Relaxed surfaces of Ti9O2N4 (P-3c1)

Miller indices refer to the conventional cell with roughly a = 5.2 Å, c = 14.5 Å. A slab's termination, or an adsorbate's site, needn't be the most stable one. Unless it was free, the lattice is the bulk crystal's, which may come from another functional.

A (11-23) slab (32 N, 16 O and 72 Ti atoms), relaxed in r2SCAN with the first 72 atoms held:
120
Lattice="8.9541 0 0 4.477 16.3657 0 0 0 23.7347" pbc="T T F"
O 8.928 4.231 6.267
N 5.918 15.14 6.338
N 7.394 9.639 6.466
O 4.442 0.821 7.006
N 2.965 6.248 6.998
N 10.428 11.704 6.98
N 7.447 0.951 7.102
Ti 8.831 2.505 7.084
N 5.971 6.382 7.09
Ti 4.411 7.681 7.141
Ti 7.395 7.855 7.116
O 4.459 11.874 7.07
Ti 5.859 13.423 7.149
Ti 5.949 2.238 7.192
Ti 3.003 2.328 7.225
Ti 10.564 7.775 7.207
Ti 11.831 13.149 7.18
Ti 9.042 13.236 7.196
Ti 4.471 15.91 7.345
Ti 1.488 4.869 7.407
Ti 4.473 4.944 7.423
Ti 7.469 4.959 7.364
Ti 8.993 10.341 7.385
Ti 2.959 10.351 7.428
Ti 5.935 10.45 7.36
Ti 7.428 15.764 7.405
Ti 10.438 15.822 7.439
N 1.476 2.93 8.277
O 8.958 8.403 8.311
N 7.462 13.847 8.262
O 4.476 3.067 8.378
N 2.998 8.521 8.403
N 10.44 13.992 8.394
Ti 1.476 1.124 9.271
Ti 4.476 1.082 9.296
Ti 7.456 1.119 9.288
Ti 2.997 6.539 9.287
Ti 8.919 6.539 9.304
Ti 6.024 6.565 9.293
Ti 4.507 12.02 9.325
Ti 7.407 12.049 9.291
Ti 10.483 12.017 9.294
N 7.456 5.036 9.418
N 5.988 10.483 9.392
O 4.471 15.966 9.42
N 1.479 5.191 9.512
O 8.93 10.624 9.488
N 7.427 16.104 9.517
Ti 8.989 3.675 9.633
Ti 5.991 3.63 9.712
Ti 2.927 3.667 9.669
Ti 4.496 9.098 9.658
Ti 7.487 9.095 9.715
Ti 10.427 9.098 9.681
Ti 11.938 14.522 9.707
Ti 6.009 14.553 9.661
Ti 8.901 14.571 9.65
N 5.973 1.697 10.573
O 8.935 1.844 10.644
O 4.496 7.173 10.591
N 11.948 12.614 10.581
N 7.458 7.32 10.662
N 5.96 12.769 10.653
Ti 7.44 5.387 11.522
Ti 5.97 10.861 11.527
Ti 10.421 16.288 11.52
Ti 1.55 5.35 11.566
Ti 4.442 5.342 11.602
Ti 9.008 10.812 11.585
Ti 11.899 10.83 11.574
Ti 4.458 16.285 11.577
Ti 7.481 16.284 11.554
N 2.998 3.828 11.721
N 10.48 9.279 11.693
N 5.974 3.979 11.816
O 4.468 9.402 11.786
O 8.967 14.747 11.757
N 11.92 14.909 11.827
Ti 1.481 2.476 11.947
Ti 4.513 2.479 11.93
Ti 7.407 2.451 11.943
Ti 2.993 7.883 11.931
Ti 5.98 7.888 11.929
Ti 8.948 7.918 11.94
Ti 4.435 13.354 11.923
Ti 7.418 13.335 11.975
Ti 10.504 13.32 11.959
N 1.477 0.5 12.825
O 4.474 0.619 12.917
O 8.954 5.945 12.862
N 3.006 6.097 12.949
N 7.438 11.391 12.876
N 10.463 11.537 13
Ti 7.478 9.54 13.729
Ti 10.357 9.568 13.716
Ti 2.984 4.147 13.827
Ti 8.954 4.071 13.799
Ti 4.581 9.58 13.843
Ti 6.007 15.04 13.806
Ti 11.957 14.965 13.844
Ti 5.966 4.071 13.868
Ti 8.905 15.045 13.859
Ti 2.869 1.239 14.024
Ti 10.447 6.69 14.025
Ti 7.436 6.755 14.02
Ti 6.019 1.168 14.134
Ti 9.015 1.338 14.089
N 7.452 2.635 14.145
N 5.946 8.059 14.113
Ti 12.077 12.039 14.136
Ti 8.873 12.135 14.061
Ti 5.962 12.215 14.145
O 4.502 13.624 14.1
N 1.511 2.768 14.234
Ti 4.524 6.536 14.219
O 8.965 8.153 14.215
N 7.491 13.679 14.264
N 10.505 15.753 14.78
N 4.631 11.051 14.95
O 4.514 4.799 14.97

A (11-23) slab (32 N, 16 O and 72 Ti atoms), relaxed in HSE06+D4 with the first 72 atoms held:
120
Lattice="8.9541 0 0 4.477 16.3657 0 0 0 23.7347" pbc="T T F"
O 8.928 4.231 6.267
N 5.918 15.14 6.338
N 7.394 9.639 6.466
O 4.442 0.821 7.006
N 2.965 6.248 6.998
N 10.428 11.704 6.98
N 7.447 0.951 7.102
Ti 8.831 2.505 7.084
N 5.971 6.382 7.09
Ti 4.411 7.681 7.141
Ti 7.395 7.855 7.116
O 4.459 11.874 7.07
Ti 5.859 13.423 7.149
Ti 5.949 2.238 7.192
Ti 3.003 2.328 7.225
Ti 10.564 7.775 7.207
Ti 11.831 13.149 7.18
Ti 9.042 13.236 7.196
Ti 4.471 15.91 7.345
Ti 1.488 4.869 7.407
Ti 4.473 4.944 7.423
Ti 7.469 4.959 7.364
Ti 8.993 10.341 7.385
Ti 2.959 10.351 7.428
Ti 5.935 10.45 7.36
Ti 7.428 15.764 7.405
Ti 10.438 15.822 7.439
N 1.476 2.93 8.277
O 8.958 8.403 8.311
N 7.462 13.847 8.262
O 4.476 3.067 8.378
N 2.998 8.521 8.403
N 10.44 13.992 8.394
Ti 1.476 1.124 9.271
Ti 4.476 1.082 9.296
Ti 7.456 1.119 9.288
Ti 2.997 6.539 9.287
Ti 8.919 6.539 9.304
Ti 6.024 6.565 9.293
Ti 4.507 12.02 9.325
Ti 7.407 12.049 9.291
Ti 10.483 12.017 9.294
N 7.456 5.036 9.418
N 5.988 10.483 9.392
O 4.471 15.966 9.42
N 1.479 5.191 9.512
O 8.93 10.624 9.488
N 7.427 16.104 9.517
Ti 8.989 3.675 9.633
Ti 5.991 3.63 9.712
Ti 2.927 3.667 9.669
Ti 4.496 9.098 9.658
Ti 7.487 9.095 9.715
Ti 10.427 9.098 9.681
Ti 11.938 14.522 9.707
Ti 6.009 14.553 9.661
Ti 8.901 14.571 9.65
N 5.973 1.697 10.573
O 8.935 1.844 10.644
O 4.496 7.173 10.591
N 11.948 12.614 10.581
N 7.458 7.32 10.662
N 5.96 12.769 10.653
Ti 7.44 5.387 11.522
Ti 5.97 10.861 11.527
Ti 10.421 16.288 11.52
Ti 1.55 5.35 11.566
Ti 4.442 5.342 11.602
Ti 9.008 10.812 11.585
Ti 11.899 10.83 11.574
Ti 4.458 16.285 11.577
Ti 7.481 16.284 11.554
N 3 3.827 11.696
N 10.48 9.275 11.675
O 8.974 14.746 11.744
N 5.974 3.975 11.787
O 4.461 9.393 11.771
N 11.915 14.905 11.808
Ti 7.407 2.442 11.913
Ti 1.49 2.475 11.913
Ti 4.514 2.483 11.907
Ti 2.977 7.875 11.91
Ti 5.988 7.88 11.889
Ti 8.957 7.918 11.911
Ti 4.435 13.345 11.895
Ti 7.415 13.333 11.944
Ti 10.508 13.304 11.933
N 1.474 0.495 12.794
O 8.953 5.939 12.85
N 7.441 11.39 12.848
O 4.469 0.621 12.884
N 3.008 6.097 12.914
N 10.459 11.533 12.965
Ti 8.954 4.053 13.729
Ti 7.477 9.537 13.665
Ti 10.336 9.568 13.685
Ti 2.977 4.139 13.783
Ti 5.955 4.073 13.816
Ti 4.59 9.584 13.797
Ti 11.969 14.941 13.794
Ti 6.008 15.032 13.751
Ti 8.883 15.033 13.818
Ti 2.851 1.224 13.978
Ti 9.012 1.345 14.033
Ti 10.465 6.676 13.981
Ti 7.419 6.759 13.959
N 5.938 8.047 14.044
Ti 8.872 12.125 14.014
Ti 6.01 1.161 14.079
N 7.444 2.618 14.081
Ti 12.056 12.003 14.089
Ti 5.944 12.217 14.084
O 4.506 13.607 14.059
N 1.509 2.754 14.18
Ti 4.522 6.495 14.201
O 8.964 8.141 14.155
N 7.493 13.667 14.214
N 10.514 15.75 14.673
O 4.504 4.784 14.936
N 4.659 11.05 14.882

A (11-23) slab with CO added as an adsorbate (1 C, 32 N, 17 O and 72 Ti atoms), relaxed in HSE06+D4 with the first 72 atoms held:
122
Lattice="8.9541 0 0 4.477 16.3657 0 0 0 23.7347" pbc="T T F"
O 8.928 4.231 6.267
N 5.918 15.14 6.338
N 7.394 9.639 6.466
O 4.442 0.821 7.006
N 2.965 6.248 6.998
N 10.428 11.704 6.98
N 7.447 0.951 7.102
Ti 8.831 2.505 7.084
N 5.971 6.382 7.09
Ti 4.411 7.681 7.141
Ti 7.395 7.855 7.116
O 4.459 11.874 7.07
Ti 5.859 13.423 7.149
Ti 5.949 2.238 7.192
Ti 3.003 2.328 7.225
Ti 10.564 7.775 7.207
Ti 11.831 13.149 7.18
Ti 9.042 13.236 7.196
Ti 4.471 15.91 7.345
Ti 1.488 4.869 7.407
Ti 4.473 4.944 7.423
Ti 7.469 4.959 7.364
Ti 8.993 10.341 7.385
Ti 2.959 10.351 7.428
Ti 5.935 10.45 7.36
Ti 7.428 15.764 7.405
Ti 10.438 15.822 7.439
N 1.476 2.93 8.277
O 8.958 8.403 8.311
N 7.462 13.847 8.262
O 4.476 3.067 8.378
N 2.998 8.521 8.403
N 10.44 13.992 8.394
Ti 1.476 1.124 9.271
Ti 4.476 1.082 9.296
Ti 7.456 1.119 9.288
Ti 2.997 6.539 9.287
Ti 8.919 6.539 9.304
Ti 6.024 6.565 9.293
Ti 4.507 12.02 9.325
Ti 7.407 12.049 9.291
Ti 10.483 12.017 9.294
N 7.456 5.036 9.418
N 5.988 10.483 9.392
O 4.471 15.966 9.42
N 1.479 5.191 9.512
O 8.93 10.624 9.488
N 7.427 16.104 9.517
Ti 8.989 3.675 9.633
Ti 5.991 3.63 9.712
Ti 2.927 3.667 9.669
Ti 4.496 9.098 9.658
Ti 7.487 9.095 9.715
Ti 10.427 9.098 9.681
Ti 11.938 14.522 9.707
Ti 6.009 14.553 9.661
Ti 8.901 14.571 9.65
N 5.973 1.697 10.573
O 8.935 1.844 10.644
O 4.496 7.173 10.591
N 11.948 12.614 10.581
N 7.458 7.32 10.662
N 5.96 12.769 10.653
Ti 7.44 5.387 11.522
Ti 5.97 10.861 11.527
Ti 10.421 16.288 11.52
Ti 1.55 5.35 11.566
Ti 4.442 5.342 11.602
Ti 9.008 10.812 11.585
Ti 11.899 10.83 11.574
Ti 4.458 16.285 11.577
Ti 7.481 16.284 11.554
N 3.002 3.804 11.682
N 10.483 9.276 11.69
O 8.976 14.745 11.744
N 5.98 3.98 11.786
O 4.464 9.414 11.789
N 11.916 14.908 11.81
Ti 1.488 2.482 11.918
Ti 4.525 2.478 11.914
Ti 7.404 2.453 11.915
Ti 5.969 7.859 11.889
Ti 8.973 7.89 11.892
Ti 7.415 13.34 11.938
Ti 10.513 13.315 11.932
Ti 4.436 13.351 11.893
Ti 3.02 7.872 11.982
N 1.477 0.508 12.794
N 7.42 11.404 12.844
O 4.471 0.619 12.892
O 9.003 5.926 12.886
N 2.98 6 12.895
N 10.47 11.538 13.012
Ti 7.464 9.55 13.643
Ti 8.959 4.053 13.723
Ti 10.329 9.549 13.718
Ti 5.97 4.047 13.812
Ti 2.999 4.15 13.777
Ti 6.011 15.049 13.751
Ti 8.89 15.049 13.823
Ti 11.97 14.96 13.8
Ti 4.589 9.547 13.855
Ti 2.858 1.231 13.98
Ti 9.026 1.355 14.041
Ti 7.445 6.786 13.951
N 5.983 8.049 14.023
O 8.829 8.148 14.033
Ti 8.855 12.135 13.996
Ti 6.025 1.166 14.072
N 7.456 2.615 14.087
Ti 10.54 6.787 14.084
Ti 12.107 12.055 14.061
Ti 5.958 12.251 14.095
O 4.514 13.638 14.059
N 1.517 2.765 14.184
Ti 4.444 6.651 14.166
N 7.495 13.684 14.216
C 3.133 8.186 14.456
N 10.511 15.748 14.686
O 4.571 4.854 14.849
N 4.658 11.085 14.87
O 10.967 8.378 15.221

A (11-23) slab (32 N, 16 O and 72 Ti atoms), relaxed in RPBE:
120
Lattice="9.0539 0 0 4.5269 16.5595 0 0 0 23.8327" pbc="T T F"
O 9.011 4.294 7.521
N 5.978 15.327 7.577
N 7.483 9.782 7.657
O 4.488 0.817 8.237
N 10.539 11.831 8.235
N 2.993 6.312 8.25
O 4.512 12.006 8.309
N 7.529 0.958 8.352
Ti 6.013 2.25 8.444
Ti 8.918 2.541 8.359
N 6.027 6.46 8.353
Ti 4.45 7.767 8.406
Ti 7.431 7.994 8.392
Ti 11.957 13.294 8.436
Ti 5.914 13.595 8.408
Ti 3.032 2.35 8.494
Ti 10.687 7.857 8.476
Ti 9.145 13.382 8.464
Ti 7.548 5.042 8.627
Ti 9.072 10.46 8.641
Ti 6.028 10.573 8.622
Ti 4.524 16.103 8.602
Ti 1.507 4.92 8.678
Ti 4.523 5.017 8.687
Ti 2.986 10.479 8.691
Ti 7.502 15.943 8.671
Ti 10.559 16.009 8.698
N 7.541 14.006 9.533
N 1.487 2.961 9.558
O 4.53 3.107 9.647
O 9.056 8.5 9.572
N 3.032 8.627 9.678
N 10.557 14.159 9.666
Ti 1.494 1.133 10.556
Ti 4.533 1.095 10.584
Ti 7.538 1.133 10.568
Ti 3.026 6.622 10.563
Ti 6.095 6.639 10.584
Ti 9.012 6.618 10.595
Ti 4.565 12.162 10.613
Ti 7.482 12.189 10.576
Ti 10.601 12.167 10.572
N 7.541 5.099 10.704
N 6.045 10.611 10.692
O 4.519 16.153 10.707
N 1.496 5.259 10.799
O 9.034 10.756 10.787
N 7.516 16.296 10.805
Ti 9.095 3.73 10.923
Ti 4.545 9.208 10.939
Ti 6.084 14.727 10.945
Ti 8.996 14.743 10.925
Ti 2.954 3.715 10.956
Ti 6.06 3.677 11.001
Ti 7.564 9.215 10.99
Ti 10.545 9.208 10.969
Ti 12.068 14.687 10.989
N 6.046 1.72 11.869
O 9.034 1.875 11.946
O 4.547 7.259 11.887
N 12.083 12.765 11.877
N 7.535 7.415 11.964
N 6.024 12.929 11.956
Ti 7.521 5.457 12.832
Ti 6.04 11.007 12.844
Ti 10.544 16.479 12.843
Ti 1.573 5.42 12.876
Ti 4.486 5.404 12.909
Ti 9.112 10.951 12.907
Ti 12.024 10.966 12.888
Ti 4.508 16.485 12.894
Ti 7.563 16.485 12.864
N 3.031 3.876 13.034
N 10.592 9.397 13.028
O 9.074 14.938 13.046
N 6.04 4.035 13.128
O 4.535 9.541 13.125
N 12.063 15.083 13.141
Ti 4.569 2.517 13.238
Ti 7.486 2.495 13.248
Ti 9.048 8.039 13.249
Ti 4.489 13.532 13.22
Ti 1.501 2.512 13.27
Ti 3.032 8.001 13.277
Ti 6.043 8.001 13.265
Ti 7.506 13.526 13.261
Ti 10.626 13.505 13.257
N 1.495 0.508 14.155
O 9.051 6.027 14.185
N 7.551 11.535 14.166
O 4.525 0.634 14.261
N 3.039 6.173 14.275
N 10.566 11.688 14.299
Ti 9.058 4.117 15.146
Ti 7.548 9.685 15.134
Ti 6.068 15.214 15.142
Ti 6.033 4.092 15.205
Ti 3.02 4.214 15.155
Ti 4.53 9.591 15.231
Ti 10.606 9.75 15.162
Ti 12.08 15.121 15.211
Ti 9.035 15.234 15.191
Ti 10.548 6.784 15.338
Ti 6.149 1.14 15.441
Ti 2.894 1.277 15.357
Ti 9.131 1.367 15.427
Ti 7.568 6.884 15.388
Ti 12.194 12.099 15.425
Ti 8.963 12.311 15.369
Ti 6.151 12.399 15.397
N 7.554 2.674 15.48
Ti 4.663 6.593 15.474
N 6.052 8.176 15.481
O 4.542 13.688 15.524
N 1.534 2.822 15.583
O 9.093 8.317 15.596
N 7.569 13.863 15.598
N 10.625 15.912 16.176
O 4.57 4.84 16.311
N 3.075 10.367 16.255

A (11-23) slab with N added as an adsorbate (33 N, 16 O and 72 Ti atoms), relaxed in RPBE with the first 78 atoms held:
121
Lattice="9.0539 0 0 4.5269 16.5595 0 0 0 23.8327" pbc="T T F"
O 9.011 4.294 6.271
N 5.978 15.327 6.327
N 7.483 9.782 6.407
O 4.488 0.817 6.987
N 2.993 6.312 7
N 10.539 11.831 6.985
N 7.529 0.958 7.102
Ti 8.918 2.541 7.109
N 6.027 6.46 7.103
Ti 7.431 7.994 7.142
O 4.512 12.006 7.059
Ti 3.032 2.35 7.244
Ti 6.013 2.25 7.194
Ti 4.45 7.767 7.156
Ti 10.687 7.857 7.226
Ti 11.957 13.294 7.186
Ti 9.145 13.382 7.214
Ti 5.914 13.595 7.158
Ti 1.507 4.92 7.428
Ti 4.523 5.017 7.437
Ti 7.548 5.042 7.377
Ti 2.986 10.479 7.441
Ti 9.072 10.46 7.391
Ti 6.028 10.573 7.372
Ti 7.502 15.943 7.421
Ti 10.559 16.009 7.448
Ti 4.524 16.103 7.352
N 1.487 2.961 8.308
O 9.056 8.5 8.322
N 7.541 14.006 8.283
O 4.53 3.107 8.397
N 3.032 8.627 8.428
N 10.557 14.159 8.416
Ti 1.494 1.133 9.306
Ti 4.533 1.095 9.334
Ti 7.538 1.133 9.318
Ti 3.026 6.622 9.313
Ti 6.095 6.639 9.334
Ti 9.012 6.618 9.345
Ti 7.482 12.189 9.326
Ti 10.601 12.167 9.322
N 6.045 10.611 9.442
Ti 4.565 12.162 9.363
N 7.541 5.099 9.454
N 1.496 5.259 9.549
O 9.034 10.756 9.537
O 4.519 16.153 9.457
N 7.516 16.296 9.555
Ti 2.954 3.715 9.706
Ti 9.095 3.73 9.673
Ti 4.545 9.208 9.689
Ti 7.564 9.215 9.74
Ti 10.545 9.208 9.719
Ti 6.084 14.727 9.695
Ti 8.996 14.743 9.675
Ti 12.068 14.687 9.739
Ti 6.06 3.677 9.751
N 6.046 1.72 10.619
O 4.547 7.259 10.637
N 12.083 12.765 10.627
O 9.034 1.875 10.696
N 7.535 7.415 10.714
N 6.024 12.929 10.706
Ti 1.573 5.42 11.626
Ti 7.521 5.457 11.582
Ti 6.04 11.007 11.594
Ti 12.024 10.966 11.638
Ti 4.508 16.485 11.644
Ti 7.563 16.485 11.614
Ti 10.544 16.479 11.593
Ti 4.486 5.404 11.659
Ti 9.112 10.951 11.657
N 3.031 3.876 11.784
N 10.592 9.397 11.778
O 9.074 14.938 11.796
N 6.04 4.035 11.878
O 4.535 9.541 11.875
N 12.063 15.083 11.891
Ti 1.513 2.501 12.023
Ti 4.589 2.508 12.011
Ti 7.489 2.478 12.013
Ti 3.032 8.01 12.024
Ti 6.048 8.012 12.004
Ti 9.049 8.046 11.994
Ti 4.492 13.535 11.97
Ti 7.507 13.533 12.012
Ti 10.628 13.506 12.004
N 1.508 0.5 12.924
O 4.521 0.534 12.933
O 9.042 6.032 12.937
N 7.553 11.55 12.914
N 3.028 6.185 13.036
N 10.567 11.693 13.047
Ti 9.045 4.124 13.885
Ti 3.088 4.191 13.936
Ti 7.557 9.708 13.887
Ti 10.61 9.762 13.916
Ti 6.056 15.219 13.878
Ti 9.034 15.249 13.945
Ti 5.991 4.131 13.983
Ti 4.537 9.625 13.973
Ti 12.099 15.148 13.954
Ti 2.965 1.377 14.108
Ti 10.536 6.795 14.076
Ti 7.572 6.915 14.141
Ti 8.967 12.325 14.118
Ti 6.153 12.409 14.15
Ti 9.128 1.373 14.171
N 4.529 2.67 14.233
N 7.537 2.7 14.236
Ti 4.675 6.651 14.218
N 6.065 8.218 14.221
Ti 12.185 12.116 14.184
Ti 6.02 1.301 14.251
N 1.513 2.837 14.303
O 4.54 13.694 14.277
O 9.099 8.336 14.352
N 7.569 13.874 14.354
N 10.646 15.981 14.848
N 3.076 10.38 15.009
O 4.55 5.075 15.178

A (11-23) slab with CO added as an adsorbate (1 C, 32 N, 17 O and 72 Ti atoms), relaxed in RPBE with the first 63 atoms held:
122
Lattice="9.0539 0 0 4.5269 16.5595 0 0 0 23.8327" pbc="T T F"
O 9.011 4.294 6.271
N 5.978 15.327 6.327
N 7.483 9.782 6.407
O 4.488 0.817 6.987
N 2.993 6.312 7
N 10.539 11.831 6.985
N 7.529 0.958 7.102
Ti 8.918 2.541 7.109
N 6.027 6.46 7.103
Ti 7.431 7.994 7.142
O 4.512 12.006 7.059
Ti 3.032 2.35 7.244
Ti 6.013 2.25 7.194
Ti 4.45 7.767 7.156
Ti 10.687 7.857 7.226
Ti 11.957 13.294 7.186
Ti 9.145 13.382 7.214
Ti 5.914 13.595 7.158
Ti 1.507 4.92 7.428
Ti 4.523 5.017 7.437
Ti 7.548 5.042 7.377
Ti 2.986 10.479 7.441
Ti 9.072 10.46 7.391
Ti 6.028 10.573 7.372
Ti 7.502 15.943 7.421
Ti 10.559 16.009 7.448
Ti 4.524 16.103 7.352
N 1.487 2.961 8.308
O 9.056 8.5 8.322
N 7.541 14.006 8.283
O 4.53 3.107 8.397
N 3.032 8.627 8.428
N 10.557 14.159 8.416
Ti 1.494 1.133 9.306
Ti 4.533 1.095 9.334
Ti 7.538 1.133 9.318
Ti 3.026 6.622 9.313
Ti 6.095 6.639 9.334
Ti 9.012 6.618 9.345
Ti 7.482 12.189 9.326
Ti 10.601 12.167 9.322
N 6.045 10.611 9.442
Ti 4.565 12.162 9.363
N 7.541 5.099 9.454
N 1.496 5.259 9.549
O 9.034 10.756 9.537
O 4.519 16.153 9.457
N 7.516 16.296 9.555
Ti 2.954 3.715 9.706
Ti 9.095 3.73 9.673
Ti 4.545 9.208 9.689
Ti 7.564 9.215 9.74
Ti 10.545 9.208 9.719
Ti 6.084 14.727 9.695
Ti 8.996 14.743 9.675
Ti 12.068 14.687 9.739
Ti 6.06 3.677 9.751
N 6.046 1.72 10.619
O 4.547 7.259 10.637
N 12.083 12.765 10.627
O 9.034 1.875 10.696
N 7.535 7.415 10.714
N 6.024 12.929 10.706
Ti 1.579 5.413 11.621
Ti 4.487 5.398 11.609
Ti 7.525 5.454 11.573
Ti 6.052 11.013 11.567
Ti 4.52 16.509 11.623
Ti 7.568 16.487 11.607
Ti 10.539 16.485 11.588
Ti 9.108 10.984 11.666
Ti 12.017 10.981 11.714
N 3.034 3.857 11.762
N 10.59 9.41 11.773
O 9.065 14.929 11.807
N 6.04 4.038 11.878
O 4.513 9.553 11.876
N 12.07 15.105 11.866
Ti 1.501 2.514 12.017
Ti 4.576 2.514 11.985
Ti 7.485 2.504 12
Ti 6.034 7.985 11.982
Ti 9.057 8.005 11.995
Ti 4.475 13.536 11.977
Ti 7.499 13.509 12.04
Ti 10.632 13.505 12.027
Ti 3.043 7.996 12.066
N 1.498 0.527 12.893
N 7.489 11.557 12.945
O 4.526 0.642 13.003
O 9.103 6.015 12.973
N 3.037 6.101 12.977
N 10.583 11.699 13.14
Ti 7.533 9.687 13.795
Ti 6.057 4.102 13.939
Ti 9.059 4.125 13.865
Ti 3.033 4.226 13.884
Ti 10.454 9.671 13.854
Ti 6.088 15.247 13.888
Ti 12.067 15.193 13.919
Ti 4.634 9.681 14.007
Ti 9.029 15.251 13.954
Ti 2.9 1.286 14.101
Ti 7.519 6.869 14.079
Ti 8.943 12.305 14.145
Ti 6.13 1.161 14.208
Ti 9.129 1.386 14.173
N 7.551 2.679 14.23
Ti 10.655 6.877 14.212
N 6.044 8.18 14.173
O 8.921 8.276 14.184
Ti 12.257 12.249 14.221
Ti 6.041 12.411 14.242
O 4.553 13.857 14.201
N 1.538 2.836 14.325
Ti 4.502 6.749 14.295
N 7.575 13.883 14.36
C 3.164 8.316 14.623
N 10.614 15.936 14.94
O 4.625 4.911 14.987
N 4.683 11.242 15.049
O 11.099 8.472 15.42

A (11-23) slab (32 N, 16 O and 72 Ti atoms), relaxed in RPBE with the first 63 atoms held:
120
Lattice="9.0539 0 0 4.5269 16.5595 0 0 0 23.8327" pbc="T T F"
O 9.011 4.294 6.271
N 5.978 15.327 6.327
N 7.483 9.782 6.407
O 4.488 0.817 6.987
N 2.993 6.312 7
N 10.539 11.831 6.985
N 7.529 0.958 7.102
Ti 8.918 2.541 7.109
N 6.027 6.46 7.103
Ti 7.431 7.994 7.142
O 4.512 12.006 7.059
Ti 3.032 2.35 7.244
Ti 6.013 2.25 7.194
Ti 4.45 7.767 7.156
Ti 10.687 7.857 7.226
Ti 11.957 13.294 7.186
Ti 9.145 13.382 7.214
Ti 5.914 13.595 7.158
Ti 1.507 4.92 7.428
Ti 4.523 5.017 7.437
Ti 7.548 5.042 7.377
Ti 2.986 10.479 7.441
Ti 9.072 10.46 7.391
Ti 6.028 10.573 7.372
Ti 7.502 15.943 7.421
Ti 10.559 16.009 7.448
Ti 4.524 16.103 7.352
N 1.487 2.961 8.308
O 9.056 8.5 8.322
N 7.541 14.006 8.283
O 4.53 3.107 8.397
N 3.032 8.627 8.428
N 10.557 14.159 8.416
Ti 1.494 1.133 9.306
Ti 4.533 1.095 9.334
Ti 7.538 1.133 9.318
Ti 3.026 6.622 9.313
Ti 6.095 6.639 9.334
Ti 9.012 6.618 9.345
Ti 7.482 12.189 9.326
Ti 10.601 12.167 9.322
N 6.045 10.611 9.442
Ti 4.565 12.162 9.363
N 7.541 5.099 9.454
N 1.496 5.259 9.549
O 9.034 10.756 9.537
O 4.519 16.153 9.457
N 7.516 16.296 9.555
Ti 2.954 3.715 9.706
Ti 9.095 3.73 9.673
Ti 4.545 9.208 9.689
Ti 7.564 9.215 9.74
Ti 10.545 9.208 9.719
Ti 6.084 14.727 9.695
Ti 8.996 14.743 9.675
Ti 12.068 14.687 9.739
Ti 6.06 3.677 9.751
N 6.046 1.72 10.619
O 4.547 7.259 10.637
N 12.083 12.765 10.627
O 9.034 1.875 10.696
N 7.535 7.415 10.714
N 6.024 12.929 10.706
Ti 1.575 5.427 11.625
Ti 7.525 5.451 11.575
Ti 6.06 11.005 11.582
Ti 4.517 16.503 11.625
Ti 7.565 16.485 11.609
Ti 10.536 16.482 11.587
Ti 4.488 5.412 11.669
Ti 9.1 10.978 11.658
Ti 12.024 10.975 11.697
N 3.031 3.883 11.783
N 10.588 9.411 11.752
O 9.062 14.928 11.808
N 6.037 4.036 11.878
O 4.521 9.535 11.855
N 12.067 15.1 11.869
Ti 1.501 2.515 12.019
Ti 4.568 2.522 11.985
Ti 7.483 2.496 12.001
Ti 3.026 7.996 12.001
Ti 6.047 7.993 12.001
Ti 9.039 8.029 12.001
Ti 4.476 13.527 11.981
Ti 7.494 13.501 12.046
Ti 10.628 13.497 12.026
N 1.494 0.516 12.895
O 9.05 6.023 12.937
O 4.523 0.641 13
N 3.039 6.186 13.019
N 7.514 11.543 12.955
N 10.572 11.697 13.097
Ti 7.555 9.668 13.828
Ti 10.462 9.691 13.795
Ti 9.052 4.119 13.883
Ti 3.015 4.215 13.904
Ti 4.645 9.707 13.943
Ti 6.079 15.226 13.886
Ti 12.064 15.175 13.919
Ti 6.034 4.108 13.953
Ti 9.022 15.239 13.953
Ti 2.895 1.277 14.101
Ti 10.562 6.784 14.102
Ti 7.526 6.86 14.117
Ti 6.122 1.156 14.209
Ti 9.122 1.372 14.169
N 7.543 2.676 14.229
N 6.019 8.17 14.212
Ti 12.22 12.212 14.234
Ti 8.953 12.301 14.152
Ti 6.026 12.374 14.239
O 4.54 13.821 14.201
N 1.53 2.822 14.327
Ti 4.589 6.62 14.285
O 9.064 8.275 14.335
N 7.569 13.864 14.358
N 10.612 15.932 14.932
O 4.579 4.862 15.066
N 4.654 11.202 15.056
